Relaxed point defects in Sc2O3 (R-3c)

Each is one defect in a periodic cell, named by the atoms that it adds and removes. Nearby atoms may have rearranged, and its site needn't be the most stable one. Unless it was free, the lattice is the bulk crystal's, which may come from another functional.

As in place of one O atom (AsO47Sc32, charge -1), loosely relaxed in r2SCAN:
80
Lattice="-5.3327 -9.2364 0 -10.6653 0 0 -5.3327 -3.0788 -9.4811" pbc="T T T"
Sc -15.969 -9.205 -9.187
Sc -10.674 -9.219 -9.163
Sc -8.002 -4.583 -9.235
Sc -13.34 -4.563 -9.081
O -17.886 -9.181 -8.475
O -9.577 -10.721 -8.357
O -12.445 -2.806 -8.402
O -14.946 -10.791 -8.342
O -12.552 -9.383 -8.312
O -15.188 -7.509 -8.285
O -9.882 -7.51 -8.32
O -12.272 -6.132 -8.252
O -6.901 -6.067 -8.304
O -9.855 -4.786 -8.317
O -15.221 -4.723 -8.275
O -7.238 -2.905 -8.318
Sc -7.999 -7.538 -7.468
Sc -13.335 -7.703 -7.416
Sc -10.649 -3.107 -7.443
Sc -5.358 -2.977 -7.419
Sc -18.436 -10.462 -6.978
Sc -13.387 -10.777 -6.807
Sc -10.671 -6.205 -6.779
Sc -15.958 -6.084 -6.768
O -16.65 -10.852 -6.011
O -8.79 -8.915 -6.008
O -17.055 -7.671 -5.958
O -11.62 -10.927 -5.903
O -14.134 -9.077 -5.929
O -11.709 -7.749 -5.899
O -14.116 -6.377 -5.892
O -8.795 -6.267 -5.941
O -11.394 -4.512 -5.896
O -6.163 -4.462 -5.866
O -9.076 -3.092 -5.943
As -14.189 -2.812 -5.659
Sc -10.582 -9.395 -5.067
Sc -15.986 -9.192 -5.054
Sc -8.035 -4.606 -5.065
Sc -13.175 -4.854 -4.91
Sc -13.294 -7.822 -4.406
Sc -8.009 -7.684 -4.446
Sc -10.648 -3.069 -4.428
Sc -5.432 -3.236 -4.212
O -6.963 -9.269 -3.603
O -9.85 -7.895 -3.562
O -7.198 -5.99 -3.556
O -9.607 -4.637 -3.561
O -12.266 -9.277 -3.508
O -15.194 -7.885 -3.54
O -7.343 -3.231 -3.509
O -9.878 -1.375 -3.546
O -12.538 -6.152 -3.432
O -4.232 -4.707 -3.441
O -12.362 -3.387 -3.377
O -4.699 -1.42 -3.385
Sc -2.716 -1.648 -2.85
Sc -10.636 -6.191 -2.691
Sc -5.339 -6.212 -2.666
Sc -8.031 -1.529 -2.628
Sc -16.059 -9.268 -2.059
Sc -10.669 -9.242 -2.008
Sc -8.024 -4.604 -2.033
Sc -13.305 -4.644 -1.949
O -14.186 -9.401 -1.166
O -8.77 -9.397 -1.227
O -6.146 -7.554 -1.188
O -11.454 -7.514 -1.195
O -14.447 -6.165 -1.173
O -9.064 -6.166 -1.196
O -11.391 -4.767 -1.171
O -6.15 -4.752 -1.194
O -3.486 -2.933 -1.201
O -11.762 -1.561 -1.224
O -8.787 -2.908 -1.123
O -6.444 -1.52 -1.122
Sc -13.351 -7.698 -0.406
Sc -8.006 -7.706 -0.331
Sc -5.352 -3.057 -0.31
Sc -10.663 -3.049 -0.312

As in place of one O atom (AsO47Sc32, charge +1), loosely relaxed in r2SCAN:
80
Lattice="-5.3327 -9.2364 0 -10.6653 0 0 -5.3327 -3.0788 -9.4811" pbc="T T T"
Sc -15.986 -9.21 -9.172
Sc -10.661 -9.214 -9.157
Sc -13.366 -4.623 -9.175
Sc -8.06 -4.622 -9.23
O -12.629 -9.302 -8.494
O -9.544 -10.743 -8.385
O -15.207 -4.72 -8.379
O -7.386 -2.928 -8.39
O -15.011 -10.791 -8.35
O -17.856 -9.377 -8.296
O -15.187 -7.49 -8.309
O -6.93 -6.114 -8.338
O -9.866 -4.787 -8.267
O -12.541 -2.934 -8.322
O -9.856 -7.539 -8.248
O -12.273 -6.119 -8.247
Sc -5.504 -2.925 -7.749
Sc -13.306 -7.708 -7.432
Sc -7.934 -7.643 -7.421
Sc -10.701 -3.105 -7.426
Sc -18.663 -10.713 -6.893
Sc -13.474 -10.749 -6.871
Sc -15.899 -6.105 -6.832
Sc -10.614 -6.199 -6.674
O -11.604 -10.639 -6.422
O -5.948 -4.263 -6.09
O -14.179 -9.064 -5.957
O -16.839 -10.946 -5.934
O -8.757 -9.065 -5.941
O -11.708 -7.735 -5.918
O -17.029 -7.624 -5.95
O -14.104 -6.373 -5.906
O -8.714 -6.249 -5.927
O -11.445 -4.493 -5.902
O -9.072 -3.087 -5.919
As -4.431 -3.202 -5.48
Sc -10.659 -9.459 -5.147
Sc -16.033 -9.211 -5.091
Sc -7.873 -4.525 -5.06
Sc -13.211 -4.817 -4.93
Sc -13.285 -7.815 -4.438
Sc -8.036 -7.654 -4.435
Sc -10.652 -3.094 -4.436
O -12.219 -9.346 -3.62
O -6.898 -9.167 -3.563
O -9.868 -7.825 -3.577
O -7.156 -5.973 -3.582
O -9.543 -4.612 -3.585
O -12.534 -3.275 -3.558
O -9.897 -1.399 -3.563
O -15.15 -7.932 -3.544
O -12.525 -6.118 -3.482
O -7.195 -3.236 -3.533
O -4.427 -1.272 -3.478
O -4.181 -4.833 -3.354
Sc -5.237 -3.105 -2.991
Sc -5.326 -6.289 -2.675
Sc -10.63 -6.158 -2.707
Sc -8.031 -1.551 -2.724
Sc -2.563 -1.493 -2.731
Sc -15.963 -9.262 -2.071
Sc -10.633 -9.193 -2.086
Sc -13.322 -4.685 -1.968
Sc -8.01 -4.623 -2.049
O -6.048 -4.653 -1.309
O -3.631 -2.936 -1.334
O -6.3 -1.678 -1.348
O -14.073 -9.416 -1.224
O -8.786 -9.405 -1.22
O -11.444 -7.525 -1.198
O -9.088 -6.148 -1.23
O -11.434 -4.767 -1.183
O -8.785 -2.918 -1.19
O -11.75 -1.541 -1.204
O -6.105 -7.582 -1.146
O -14.409 -6.185 -1.113
Sc -13.298 -7.708 -0.369
Sc -8.034 -7.686 -0.387
Sc -10.663 -3.071 -0.34
Sc -5.371 -3.073 -0.111

As in place of one O atom (AsO47Sc32, charge +3), loosely relaxed in r2SCAN:
80
Lattice="-5.3327 -9.2364 0 -10.6653 0 0 -5.3327 -3.0788 -9.4811" pbc="T T T"
Sc -15.979 -9.231 -9.167
Sc -10.629 -9.224 -9.189
Sc -13.306 -4.644 -9.207
Sc -8.044 -4.628 -9.233
O -9.551 -10.761 -8.361
O -6.921 -6.138 -8.356
O -15.141 -4.805 -8.367
O -7.308 -2.929 -8.391
O -14.927 -10.769 -8.294
O -17.864 -9.378 -8.301
O -12.511 -9.391 -8.346
O -15.176 -7.533 -8.313
O -12.544 -2.934 -8.307
O -9.865 -7.552 -8.24
O -12.254 -6.136 -8.241
O -9.848 -4.782 -8.247
Sc -5.401 -3.088 -7.942
Sc -13.301 -7.719 -7.438
Sc -7.965 -7.636 -7.428
Sc -10.672 -3.074 -7.428
Sc -18.613 -10.67 -6.904
Sc -15.941 -6.192 -6.86
Sc -13.355 -10.784 -6.847
Sc -10.633 -6.156 -6.665
O -6.096 -4.351 -6.164
O -11.324 -10.953 -6.148
O -17.042 -7.671 -5.956
O -16.828 -10.941 -5.946
O -14.102 -9.098 -5.947
O -8.768 -9.077 -5.932
O -11.721 -7.715 -5.917
O -14.126 -6.322 -5.924
O -8.738 -6.275 -5.921
O -11.473 -4.455 -5.911
O -9.059 -3.057 -5.923
As -5.023 -3.08 -5.372
Sc -15.995 -9.237 -5.105
Sc -10.623 -9.217 -5.051
Sc -13.252 -4.748 -4.964
Sc -7.954 -4.562 -5.042
Sc -13.311 -7.77 -4.434
Sc -7.97 -7.657 -4.435
Sc -10.668 -3.083 -4.43
O -12.227 -9.283 -3.589
O -6.888 -9.185 -3.576
O -15.16 -7.905 -3.57
O -9.852 -7.843 -3.588
O -12.513 -6.031 -3.571
O -7.152 -5.964 -3.586
O -9.575 -4.626 -3.588
O -12.569 -3.243 -3.597
O -9.906 -1.385 -3.574
O -4.199 -4.719 -3.5
O -7.266 -3.229 -3.506
O -4.461 -1.317 -3.537
Sc -5.331 -3.085 -2.856
Sc -10.636 -6.159 -2.704
Sc -5.307 -6.248 -2.718
Sc -8.059 -1.522 -2.734
Sc -2.585 -1.483 -2.744
Sc -15.983 -9.241 -2.096
Sc -10.636 -9.202 -2.058
Sc -13.307 -4.644 -2.007
Sc -8.022 -4.617 -2.045
O -6.036 -4.637 -1.322
O -3.624 -2.924 -1.325
O -6.297 -1.681 -1.33
O -14.105 -9.414 -1.202
O -8.781 -9.395 -1.219
O -11.441 -7.534 -1.197
O -6.1 -7.543 -1.174
O -14.388 -6.168 -1.179
O -9.076 -6.155 -1.204
O -11.441 -4.783 -1.206
O -8.783 -2.914 -1.196
O -11.74 -1.533 -1.196
Sc -13.302 -7.71 -0.384
Sc -8.007 -7.686 -0.374
Sc -10.652 -3.091 -0.37
Sc -5.336 -3.087 -0.067

As in place of one O atom (AsO47Sc32, charge +2, atomic moments summing to 0.7 μB), loosely relaxed in r2SCAN:
80
Lattice="-5.3327 -9.2364 0 -10.6653 0 0 -5.3327 -3.0788 -9.4811" pbc="T T T"
Sc -15.982 -9.223 -9.172
Sc -10.642 -9.22 -9.17
Sc -13.336 -4.631 -9.193
Sc -8.056 -4.63 -9.237
O -9.541 -10.754 -8.38
O -12.564 -9.351 -8.411
O -15.174 -4.756 -8.375
O -7.358 -2.932 -8.39
O -14.965 -10.772 -8.318
O -17.859 -9.379 -8.295
O -15.179 -7.511 -8.315
O -6.925 -6.128 -8.349
O -9.858 -4.779 -8.255
O -12.542 -2.935 -8.311
O -9.862 -7.546 -8.241
O -12.267 -6.126 -8.245
Sc -5.458 -3.006 -7.859
Sc -13.304 -7.714 -7.436
Sc -7.952 -7.64 -7.425
Sc -10.68 -3.079 -7.427
Sc -18.641 -10.69 -6.899
Sc -15.921 -6.156 -6.853
Sc -13.386 -10.766 -6.845
Sc -10.622 -6.17 -6.671
O -11.464 -10.799 -6.276
O -6.017 -4.313 -6.137
O -17.036 -7.65 -5.955
O -16.837 -10.942 -5.938
O -14.136 -9.079 -5.949
O -8.767 -9.072 -5.937
O -11.718 -7.717 -5.918
O -14.117 -6.348 -5.917
O -8.724 -6.26 -5.926
O -11.465 -4.471 -5.909
O -9.066 -3.069 -5.919
As -4.699 -3.188 -5.42
Sc -10.66 -9.323 -5.106
Sc -16.012 -9.225 -5.098
Sc -7.911 -4.541 -5.051
Sc -13.243 -4.773 -4.948
Sc -13.305 -7.783 -4.432
Sc -8.01 -7.656 -4.435
Sc -10.663 -3.092 -4.435
O -12.228 -9.306 -3.601
O -6.893 -9.174 -3.572
O -15.158 -7.917 -3.554
O -9.868 -7.835 -3.59
O -7.156 -5.971 -3.583
O -9.559 -4.62 -3.589
O -12.563 -3.253 -3.584
O -9.903 -1.395 -3.57
O -12.519 -6.067 -3.529
O -7.226 -3.236 -3.522
O -4.44 -1.291 -3.515
O -4.186 -4.79 -3.396
Sc -5.284 -3.09 -2.926
Sc -5.323 -6.273 -2.685
Sc -10.634 -6.159 -2.706
Sc -8.044 -1.537 -2.734
Sc -2.575 -1.484 -2.739
Sc -15.973 -9.254 -2.085
Sc -10.632 -9.195 -2.077
Sc -13.313 -4.666 -1.983
Sc -8.016 -4.621 -2.049
O -6.291 -1.689 -1.351
O -6.043 -4.64 -1.314
O -3.631 -2.93 -1.326
O -14.085 -9.416 -1.217
O -8.785 -9.397 -1.22
O -6.102 -7.569 -1.152
O -11.44 -7.531 -1.198
O -9.08 -6.15 -1.217
O -11.433 -4.773 -1.196
O -8.783 -2.915 -1.196
O -11.746 -1.538 -1.202
O -14.396 -6.177 -1.139
Sc -13.298 -7.711 -0.376
Sc -8.023 -7.684 -0.374
Sc -10.657 -3.08 -0.358
Sc -5.354 -3.079 -0.081

As in place of one O atom (AsO113Sc76, atomic moments summing to 0.6 μB), loosely relaxed in r2SCAN:
190
Lattice="0 0 -14.2216 7.999 10.7758 4.7405 13.3316 -1.5394 -4.7405" pbc="T T T"
O 14.42 0.073 -17.881
Sc 13.231 -1.4 -17.018
Sc 10.604 -0.011 -16.265
O 15.199 1.784 -15.467
O 7.191 -0.155 -15.408
O 12.441 -0.169 -15.417
O 9.852 1.695 -15.406
O 12.265 3.035 -15.402
O 15.203 4.488 -15.42
Sc 13.351 1.457 -14.573
Sc 7.995 1.534 -14.539
Sc 16.001 6.159 -14.538
Sc 10.686 3.055 -13.897
Sc 15.998 3.068 -13.921
Sc 18.645 7.684 -13.909
O 3.564 0.281 -13.148
O 6.408 1.558 -13.053
O 14.135 2.889 -13.05
O 19.359 9.399 -13.054
O 14.112 0.086 -13.048
O 8.779 0.162 -13.036
O 11.744 1.513 -13.039
O 8.806 2.924 -13.038
O 11.457 4.755 -13.019
O 16.805 4.767 -13.05
O 14.411 6.134 -13.028
O 16.784 7.53 -13.032
Sc 5.362 -0.002 -12.172
Sc 10.639 0.013 -12.16
Sc 8.018 4.619 -12.165
Sc 13.332 4.59 -12.18
Sc 15.979 9.229 -12.178
Sc 2.924 1.892 -11.729
Sc 13.335 1.515 -11.55
Sc 7.995 1.562 -11.532
Sc 15.981 6.144 -11.534
Sc 5.365 6.167 -11.53
Sc 10.67 6.169 -11.508
As 1.852 -0.004 -10.66
O 6.959 0.013 -10.666
O 12.253 -0.012 -10.671
O 9.863 1.39 -10.666
O 15.211 1.361 -10.7
O 4.658 1.453 -10.719
O 12.539 3.219 -10.674
O 7.236 3.265 -10.658
O 4.27 4.607 -10.706
O 9.605 4.632 -10.651
O 14.92 4.601 -10.682
O 7.22 6.02 -10.656
O 12.541 5.995 -10.666
O 17.844 5.98 -10.665
O 15.18 7.847 -10.673
O 17.547 9.227 -10.67
O 12.255 9.252 -10.659
O 9.882 7.874 -10.633
Sc 5.384 3.121 -9.785
Sc 10.671 3.083 -9.807
Sc 15.999 3.066 -9.83
Sc 8.009 7.723 -9.78
Sc 13.315 7.703 -9.81
Sc 18.601 7.681 -9.811
Sc 5.36 0.02 -9.157
Sc 10.659 0.002 -9.158
Sc 13.331 4.616 -9.172
Sc 15.984 9.239 -9.166
Sc 8.028 4.651 -9.147
Sc 10.674 9.303 -9.127
O 14.124 -0.155 -8.305
O 8.795 -0.146 -8.293
O 6.144 1.714 -8.293
O 11.455 1.704 -8.308
O 3.734 3.048 -8.321
O 9.077 3.092 -8.294
O 14.412 3.082 -8.327
O 6.149 4.476 -8.289
O 11.465 4.473 -8.294
O 16.791 4.459 -8.32
O 14.127 6.308 -8.306
O 8.808 6.353 -8.279
O 6.412 7.717 -8.289
O 11.726 7.728 -8.275
O 17.036 7.688 -8.3
O 8.783 9.148 -8.282
O 14.127 9.074 -8.307
O 19.354 9.072 -8.28
O 3.565 -0.28 -8.181
Sc 2.673 1.476 -7.463
Sc 13.336 1.554 -7.463
Sc 8.004 1.554 -7.429
Sc 16.004 6.145 -7.449
Sc 5.347 6.172 -7.429
Sc 10.664 6.17 -7.407
Sc 13.318 -1.529 -6.795
Sc 5.315 3.072 -6.792
Sc 10.672 3.074 -6.798
Sc 16.017 3.092 -6.817
Sc 13.37 7.675 -6.813
Sc 18.649 7.703 -6.783
Sc 8.013 7.77 -6.755
O 14.907 1.572 -5.996
O 12.545 2.951 -5.954
O 1.856 0.146 -5.915
O 7.194 0.165 -5.93
O 12.513 0.17 -5.945
O 4.257 1.524 -5.935
O 9.587 1.546 -5.931
O 7.187 2.925 -5.932
O 9.866 4.744 -5.913
O 4.544 4.773 -5.934
O 15.211 4.78 -5.933
O 6.93 6.186 -5.923
O 12.257 6.191 -5.882
O 17.591 6.158 -5.939
O 9.862 7.454 -5.861
O 15.225 7.541 -5.939
O 12.655 9.341 -5.873
O 7.108 9.397 -5.911
O 17.858 9.401 -5.91
Sc 5.329 -0.014 -5.063
Sc 10.648 0.005 -5.069
Sc 7.968 4.621 -5.078
Sc 13.354 4.636 -5.065
Sc 15.993 9.247 -5.057
Sc 21.314 9.231 -5.053
Sc 10.923 8.887 -4.862
Sc 13.321 1.579 -4.463
Sc 2.66 1.535 -4.441
Sc 7.988 1.548 -4.428
Sc 10.636 6.007 -4.372
Sc 5.333 6.16 -4.421
Sc 16.001 6.199 -4.44
Sc 7.893 10.633 -4.313
O 3.726 0 -3.555
O 9.032 0.01 -3.562
O 6.123 1.375 -3.574
O 11.464 1.359 -3.562
O 3.463 3.237 -3.584
O 8.804 3.234 -3.563
O 14.131 3.264 -3.581
O 6.414 4.621 -3.576
O 17.098 4.693 -3.564
O 16.797 7.87 -3.555
O 19.73 9.241 -3.552
O 11.753 4.546 -3.544
O 8.778 5.964 -3.537
O 14.148 5.994 -3.539
O 6.124 7.858 -3.548
O 9.087 9.162 -3.452
O 14.405 9.236 -3.535
O 11.456 7.646 -3.356
Sc 10.658 3.03 -2.679
Sc 5.333 3.083 -2.737
Sc 15.986 3.231 -2.733
Sc 18.658 7.702 -2.687
Sc 7.985 7.656 -2.649
Sc 13.375 7.672 -2.623
Sc 5.327 0.014 -2.049
Sc 8.012 4.599 -2.049
Sc 13.307 4.59 -2.031
Sc 15.999 9.252 -2.047
Sc 10.647 9.196 -1.945
O 4.581 4.504 -1.25
O 1.859 -0.145 -1.195
O 4.537 1.738 -1.246
O 6.936 3.064 -1.212
O 9.886 4.449 -1.186
O 7.214 6.293 -1.161
O 17.871 6.313 -1.183
O 14.939 7.711 -1.156
O 7.184 9.071 -1.169
O 17.861 9.079 -1.193
O 12.57 6.272 -1.118
O 9.577 7.659 -1.119
O 12.536 9.036 -1.122
Sc 2.651 1.578 -0.421
Sc 10.675 6.13 -0.293
Sc 5.341 6.178 -0.327
Sc 5.373 3.111 0.255
Sc 8.01 7.689 0.35
Sc 13.33 7.685 0.366
O 3.46 3.13 0.986
O 6.149 4.789 1.177
O 9.084 6.158 1.215
O 11.462 7.534 1.214
O 6.141 7.55 1.198
O 8.794 9.397 1.195
O 14.117 9.399 1.201
Sc 10.661 9.24 2.072
O 6.926 9.252 3.565
